Relaxed structures from a DFT study of AlH2Cp adsorbed on Al-terminated θ-CuAl2(001)

They can include metastable forms and reference structures, such as a clean host or a free molecule. Learned potentials proposed many of the starting structures, and made any amorphous part.

A slab (Al65C5Cu24H7), relaxed in rev-vdW-DF2 with the first 48 atoms held:
101
Lattice="12.0884 0 0 0 12.0884 0 0 0 25" pbc="T T F"
Al 3.979 0.957 6
Al 10.023 0.957 6
Al 0.957 2.065 6
Al 7.001 2.065 6
Al 5.088 3.979 6
Al 11.132 3.979 6
Al 2.065 5.088 6
Al 8.11 5.088 6
Al 3.979 7.001 6
Al 10.023 7.001 6
Al 0.957 8.11 6
Al 7.001 8.11 6
Al 5.088 10.023 6
Al 11.132 10.023 6
Al 2.065 11.132 6
Al 8.11 11.132 6
Cu 0 0 7.218
Cu 6.044 0 7.218
Cu 3.022 3.022 7.218
Cu 9.066 3.022 7.218
Cu 0 6.044 7.218
Cu 6.044 6.044 7.218
Cu 3.022 9.066 7.218
Cu 9.066 9.066 7.218
Al 2.065 0.957 8.435
Al 8.11 0.957 8.435
Al 5.088 2.065 8.435
Al 11.132 2.065 8.435
Al 0.957 3.979 8.435
Al 7.001 3.979 8.435
Al 3.979 5.088 8.435
Al 10.023 5.088 8.435
Al 2.065 7.001 8.435
Al 8.11 7.001 8.435
Al 5.088 8.11 8.435
Al 11.132 8.11 8.435
Al 0.957 10.023 8.435
Al 7.001 10.023 8.435
Al 3.979 11.132 8.435
Al 10.023 11.132 8.435
Cu 0 0 9.653
Cu 6.044 0 9.653
Cu 3.022 3.022 9.653
Cu 9.066 3.022 9.653
Cu 0 6.044 9.653
Cu 6.044 6.044 9.653
Cu 3.022 9.066 9.653
Cu 9.066 9.066 9.653
Al 3.981 0.979 10.849
Al 10.025 0.956 10.811
Al 6.964 2.114 10.845
Al 11.153 3.947 10.757
Al 8.129 5.093 10.777
Al 3.964 6.978 10.798
Al 10.027 6.986 10.822
Al 0.962 8.132 10.821
Al 6.982 8.136 10.803
Al 5.088 10.029 10.817
Al 11.154 10.018 10.809
Al 8.124 11.144 10.813
Al 2.105 11.159 10.78
Al 0.971 2.078 10.868
Al 5.088 3.991 10.921
Al 2.07 5.08 10.868
Cu -0.001 0.023 12.107
Cu 6.062 0.006 12.115
Cu 9.05 3.008 12.09
Cu 0.019 6.112 12.13
Cu 6.104 6.057 12.101
Cu 3.028 9.089 12.101
Cu 9.069 9.074 12.116
Cu 3.001 3.056 12.233
Al 8.212 0.865 13.048
Al 8.237 6.974 13.042
Al 5.181 2.078 13.123
Al 11.142 2.122 13.074
Al 10.107 5.042 13.106
Al 2.165 6.976 13.066
Al 5.092 8.127 13.107
Al 11.196 8.226 13.091
Al 6.956 9.975 13.1
Al 0.983 10.06 13.108
Al 10.051 11.117 13.131
Al 3.949 11.189 13.082
Al 2.005 0.837 13.213
Al 0.777 4.09 13.193
Al 7.402 4.314 13.333
Al 4.115 5.251 13.273
Al 2.67 2.957 14.674
H 1.781 1.499 14.882
H 1.398 4.079 14.911
C 5.594 2.674 15.049
C 6.663 3.809 15.165
H 5.944 1.746 15.532
C 5.898 4.984 15.599
C 4.306 3.228 15.748
H 6.346 5.974 15.729
H 7.534 3.591 15.81
C 4.57 4.718 15.784
H 3.858 5.446 16.179
H 4.194 2.851 16.786

A slab (Al65C5Cu24H7), relaxed in rev-vdW-DF2 with the first 48 atoms held:
101
Lattice="12.0884 0 0 0 12.0884 0 0 0 25" pbc="T T F"
Al 3.979 0.957 6
Al 10.023 0.957 6
Al 0.957 2.065 6
Al 7.001 2.065 6
Al 5.088 3.979 6
Al 11.132 3.979 6
Al 2.065 5.088 6
Al 8.11 5.088 6
Al 3.979 7.001 6
Al 10.023 7.001 6
Al 0.957 8.11 6
Al 7.001 8.11 6
Al 5.088 10.023 6
Al 11.132 10.023 6
Al 2.065 11.132 6
Al 8.11 11.132 6
Cu 0 0 7.218
Cu 6.044 0 7.218
Cu 3.022 3.022 7.218
Cu 9.066 3.022 7.218
Cu 0 6.044 7.218
Cu 6.044 6.044 7.218
Cu 3.022 9.066 7.218
Cu 9.066 9.066 7.218
Al 2.065 0.957 8.435
Al 8.11 0.957 8.435
Al 5.088 2.065 8.435
Al 11.132 2.065 8.435
Al 0.957 3.979 8.435
Al 7.001 3.979 8.435
Al 3.979 5.088 8.435
Al 10.023 5.088 8.435
Al 2.065 7.001 8.435
Al 8.11 7.001 8.435
Al 5.088 8.11 8.435
Al 11.132 8.11 8.435
Al 0.957 10.023 8.435
Al 7.001 10.023 8.435
Al 3.979 11.132 8.435
Al 10.023 11.132 8.435
Cu 0 0 9.653
Cu 6.044 0 9.653
Cu 3.022 3.022 9.653
Cu 9.066 3.022 9.653
Cu 0 6.044 9.653
Cu 6.044 6.044 9.653
Cu 3.022 9.066 9.653
Cu 9.066 9.066 9.653
Al 10.005 0.944 10.808
Al 3.983 0.959 10.842
Al 0.959 2.068 10.815
Al 6.996 2.085 10.807
Al 5.111 3.968 10.803
Al 11.156 3.958 10.781
Al 2.092 5.094 10.817
Al 3.985 6.981 10.817
Al 10.011 6.972 10.808
Al 0.953 8.112 10.83
Al 7.002 8.111 10.818
Al 5.107 10.007 10.813
Al 11.147 10.009 10.819
Al 2.085 11.148 10.812
Al 8.116 11.146 10.815
Al 8.12 5.08 10.874
Cu 6.039 0.002 12.123
Cu 3.052 3.016 12.133
Cu 9.072 3.041 12.127
Cu 0.019 6.039 12.138
Cu 6.085 6.02 12.126
Cu 3.035 9.059 12.119
Cu 9.084 9.087 12.114
Cu 0.001 12.078 12.119
Al 8.248 6.964 13.003
Al 2.089 0.925 13.115
Al 8.101 0.971 13.124
Al 11.168 2.054 13.087
Al 5.218 2.173 13.07
Al 0.962 3.919 13.083
Al 4.019 5.086 13.13
Al 2.153 6.943 13.094
Al 5.127 8.117 13.103
Al 11.18 8.152 13.094
Al 0.951 9.997 13.109
Al 6.969 9.988 13.095
Al 3.943 11.159 13.1
Al 9.966 11.204 13.09
Al 7.082 4.02 13.321
Al 10.284 4.864 13.262
H 7.616 4.411 14.943
H 10.102 4.764 14.964
Al 8.646 5.812 15.285
H 8.881 8.947 16.061
H 6.472 7.821 16.467
C 8.7 7.981 16.528
C 7.432 7.385 16.733
C 9.698 7.056 16.919
H 10.774 7.206 16.864
C 7.631 6.089 17.276
C 9.043 5.874 17.399
H 6.856 5.376 17.547
H 9.526 4.996 17.819

A slab (Al65C5Cu24H7), relaxed in rev-vdW-DF2 with the first 48 atoms held:
101
Lattice="12.0884 0 0 0 12.0884 0 0 0 25" pbc="T T F"
Al 3.979 0.957 6
Al 10.023 0.957 6
Al 0.957 2.065 6
Al 7.001 2.065 6
Al 5.088 3.979 6
Al 11.132 3.979 6
Al 2.065 5.088 6
Al 8.11 5.088 6
Al 3.979 7.001 6
Al 10.023 7.001 6
Al 0.957 8.11 6
Al 7.001 8.11 6
Al 5.088 10.023 6
Al 11.132 10.023 6
Al 2.065 11.132 6
Al 8.11 11.132 6
Cu 0 0 7.218
Cu 6.044 0 7.218
Cu 3.022 3.022 7.218
Cu 9.066 3.022 7.218
Cu 0 6.044 7.218
Cu 6.044 6.044 7.218
Cu 3.022 9.066 7.218
Cu 9.066 9.066 7.218
Al 2.065 0.957 8.435
Al 8.11 0.957 8.435
Al 5.088 2.065 8.435
Al 11.132 2.065 8.435
Al 0.957 3.979 8.435
Al 7.001 3.979 8.435
Al 3.979 5.088 8.435
Al 10.023 5.088 8.435
Al 2.065 7.001 8.435
Al 8.11 7.001 8.435
Al 5.088 8.11 8.435
Al 11.132 8.11 8.435
Al 0.957 10.023 8.435
Al 7.001 10.023 8.435
Al 3.979 11.132 8.435
Al 10.023 11.132 8.435
Cu 0 0 9.653
Cu 6.044 0 9.653
Cu 3.022 3.022 9.653
Cu 9.066 3.022 9.653
Cu 0 6.044 9.653
Cu 6.044 6.044 9.653
Cu 3.022 9.066 9.653
Cu 9.066 9.066 9.653
Al 8.156 5.12 10.741
Al 3.98 0.98 10.848
Al 10.026 0.956 10.812
Al 6.952 2.12 10.839
Al 11.153 3.957 10.769
Al 3.964 6.975 10.786
Al 10.049 7.002 10.829
Al 0.969 8.121 10.835
Al 6.985 8.144 10.808
Al 5.083 10.027 10.814
Al 11.158 10.016 10.804
Al 8.127 11.14 10.809
Al 2.105 11.158 10.776
Al 0.973 2.084 10.872
Al 2.077 5.074 10.856
Al 5.064 4.01 10.964
Cu 0.002 0.031 12.109
Cu 9.046 3.008 12.102
Cu 0.03 6.108 12.139
Cu 6.106 6.09 12.085
Cu 3.018 9.078 12.101
Cu 9.066 9.07 12.12
Cu 6.061 12.084 12.106
Cu 3.01 3.059 12.249
Al 8.213 0.841 13.029
Al 2.241 6.899 13.036
Al 8.241 6.948 13.041
Al 5.186 2.05 13.122
Al 11.158 2.145 13.067
Al 10.086 5.038 13.116
Al 5.072 8.12 13.115
Al 11.195 8.226 13.098
Al 6.943 9.966 13.094
Al 0.978 10.066 13.111
Al 10.066 11.103 13.136
Al 3.943 11.176 13.078
Al 2.011 0.844 13.215
Al 0.815 4.1 13.211
Al 7.223 4.209 13.185
Al 4.242 5.209 13.425
Al 2.688 2.953 14.716
H 1.813 1.494 14.908
H 1.421 4.082 14.941
C 5.567 2.474 15.122
C 6.731 3.415 15.32
C 4.792 4.728 15.415
H 7.757 3.097 15.523
C 6.249 4.697 15.532
H 5.727 1.484 15.577
C 4.363 3.263 15.713
H 6.872 5.569 15.743
H 4.292 5.511 16.003
H 4.306 3.098 16.809

A slab (Al65C5Cu24H7), relaxed in rev-vdW-DF2 with the first 48 atoms held:
101
Lattice="12.0884 0 0 0 12.0884 0 0 0 25" pbc="T T F"
Al 3.979 0.957 6
Al 10.023 0.957 6
Al 0.957 2.065 6
Al 7.001 2.065 6
Al 5.088 3.979 6
Al 11.132 3.979 6
Al 2.065 5.088 6
Al 8.11 5.088 6
Al 3.979 7.001 6
Al 10.023 7.001 6
Al 0.957 8.11 6
Al 7.001 8.11 6
Al 5.088 10.023 6
Al 11.132 10.023 6
Al 2.065 11.132 6
Al 8.11 11.132 6
Cu 0 0 7.218
Cu 6.044 0 7.218
Cu 3.022 3.022 7.218
Cu 9.066 3.022 7.218
Cu 0 6.044 7.218
Cu 6.044 6.044 7.218
Cu 3.022 9.066 7.218
Cu 9.066 9.066 7.218
Al 2.065 0.957 8.435
Al 8.11 0.957 8.435
Al 5.088 2.065 8.435
Al 11.132 2.065 8.435
Al 0.957 3.979 8.435
Al 7.001 3.979 8.435
Al 3.979 5.088 8.435
Al 10.023 5.088 8.435
Al 2.065 7.001 8.435
Al 8.11 7.001 8.435
Al 5.088 8.11 8.435
Al 11.132 8.11 8.435
Al 0.957 10.023 8.435
Al 7.001 10.023 8.435
Al 3.979 11.132 8.435
Al 10.023 11.132 8.435
Cu 0 0 9.653
Cu 6.044 0 9.653
Cu 3.022 3.022 9.653
Cu 9.066 3.022 9.653
Cu 0 6.044 9.653
Cu 6.044 6.044 9.653
Cu 3.022 9.066 9.653
Cu 9.066 9.066 9.653
Al 3.966 0.939 10.807
Al 9.994 0.944 10.813
Al 0.943 2.082 10.819
Al 6.98 2.09 10.778
Al 5.09 3.982 10.816
Al 11.134 3.975 10.83
Al 2.082 5.107 10.812
Al 8.116 5.114 10.817
Al 3.981 7.005 10.842
Al 10.003 7.008 10.818
Al 0.941 8.13 10.812
Al 6.991 8.134 10.803
Al 5.107 10.018 10.806
Al 11.133 10.024 10.817
Al 2.081 11.139 10.813
Al 8.104 11.142 10.88
Cu 0.023 0.02 12.113
Cu 6.062 0.004 12.126
Cu 3.012 3.024 12.119
Cu 9.061 3.04 12.138
Cu 6.038 6.074 12.133
Cu 12.08 6.058 12.119
Cu 3.025 9.061 12.122
Cu 9.043 9.107 12.127
Al 10.002 11.261 13.016
Al 2.14 0.899 13.089
Al 5.075 2.1 13.086
Al 11.176 2.116 13.094
Al 0.931 3.975 13.109
Al 6.941 3.984 13.082
Al 3.946 5.112 13.115
Al 9.965 5.174 13.095
Al 2.091 6.966 13.1
Al 8.108 7.04 13.13
Al 5.196 8.242 13.07
Al 11.14 8.151 13.104
Al 0.923 9.994 13.091
Al 3.994 11.121 13.125
Al 7.875 1.224 13.263
Al 7.043 10.103 13.324
H 7.436 10.631 14.946
H 7.778 1.029 14.966
Al 8.833 11.672 15.277
H 11.82 0.647 16.229
H 11.583 10.056 16.267
C 10.966 0.087 16.607
C 10.843 10.767 16.63
C 9.754 0.651 17.07
C 9.554 10.437 17.105
H 9.53 1.71 17.175
H 9.146 9.436 17.23
C 8.86 11.661 17.394
H 7.879 11.754 17.855

A slab (Al65C5Cu24H7), relaxed in rev-vdW-DF2 with the first 48 atoms held:
101
Lattice="12.0884 0 0 0 12.0884 0 0 0 25" pbc="T T F"
Al 3.979 0.957 6
Al 10.023 0.957 6
Al 0.957 2.065 6
Al 7.001 2.065 6
Al 5.088 3.979 6
Al 11.132 3.979 6
Al 2.065 5.088 6
Al 8.11 5.088 6
Al 3.979 7.001 6
Al 10.023 7.001 6
Al 0.957 8.11 6
Al 7.001 8.11 6
Al 5.088 10.023 6
Al 11.132 10.023 6
Al 2.065 11.132 6
Al 8.11 11.132 6
Cu 0 0 7.218
Cu 6.044 0 7.218
Cu 3.022 3.022 7.218
Cu 9.066 3.022 7.218
Cu 0 6.044 7.218
Cu 6.044 6.044 7.218
Cu 3.022 9.066 7.218
Cu 9.066 9.066 7.218
Al 2.065 0.957 8.435
Al 8.11 0.957 8.435
Al 5.088 2.065 8.435
Al 11.132 2.065 8.435
Al 0.957 3.979 8.435
Al 7.001 3.979 8.435
Al 3.979 5.088 8.435
Al 10.023 5.088 8.435
Al 2.065 7.001 8.435
Al 8.11 7.001 8.435
Al 5.088 8.11 8.435
Al 11.132 8.11 8.435
Al 0.957 10.023 8.435
Al 7.001 10.023 8.435
Al 3.979 11.132 8.435
Al 10.023 11.132 8.435
Cu 0 0 9.653
Cu 6.044 0 9.653
Cu 3.022 3.022 9.653
Cu 9.066 3.022 9.653
Cu 0 6.044 9.653
Cu 6.044 6.044 9.653
Cu 3.022 9.066 9.653
Cu 9.066 9.066 9.653
Al 5.12 3.932 10.74
Al 3.956 0.934 10.769
Al 10.015 0.93 10.804
Al 7.001 2.038 10.829
Al 0.955 2.062 10.812
Al 11.14 3.96 10.808
Al 2.12 5.135 10.84
Al 8.144 5.103 10.807
Al 10.026 7.006 10.813
Al 0.978 8.11 10.847
Al 6.975 8.123 10.786
Al 11.156 9.984 10.776
Al 8.12 11.119 10.836
Al 5.074 10.011 10.855
Al 2.083 11.114 10.872
Al 4.01 7.023 10.964
Cu 3.006 3.041 12.102
Cu 9.069 3.022 12.119
Cu 6.09 5.981 12.085
Cu 12.082 6.026 12.105
Cu 9.076 9.07 12.102
Cu 0.031 12.086 12.109
Cu 6.107 12.057 12.139
Cu 3.058 9.077 12.25
Al 6.947 3.846 13.04
Al 0.837 3.873 13.028
Al 6.896 9.845 13.036
Al 2.144 0.93 13.067
Al 8.225 0.893 13.098
Al 5.036 2.001 13.115
Al 11.1 2.02 13.137
Al 9.966 5.145 13.094
Al 2.049 6.902 13.12
Al 8.12 7.016 13.115
Al 11.174 8.144 13.079
Al 10.066 11.111 13.111
Al 4.212 4.859 13.187
Al 0.842 10.076 13.215
Al 4.099 11.272 13.211
Al 5.21 7.842 13.429
Al 2.952 9.399 14.716
H 1.491 10.271 14.908
H 4.08 10.666 14.941
C 2.467 6.52 15.12
C 3.404 5.354 15.319
C 4.723 7.29 15.417
H 3.084 4.328 15.518
C 4.687 5.833 15.532
H 1.476 6.363 15.573
H 5.557 5.206 15.745
C 3.258 7.723 15.712
H 5.506 7.787 16.008
H 3.091 7.78 16.808
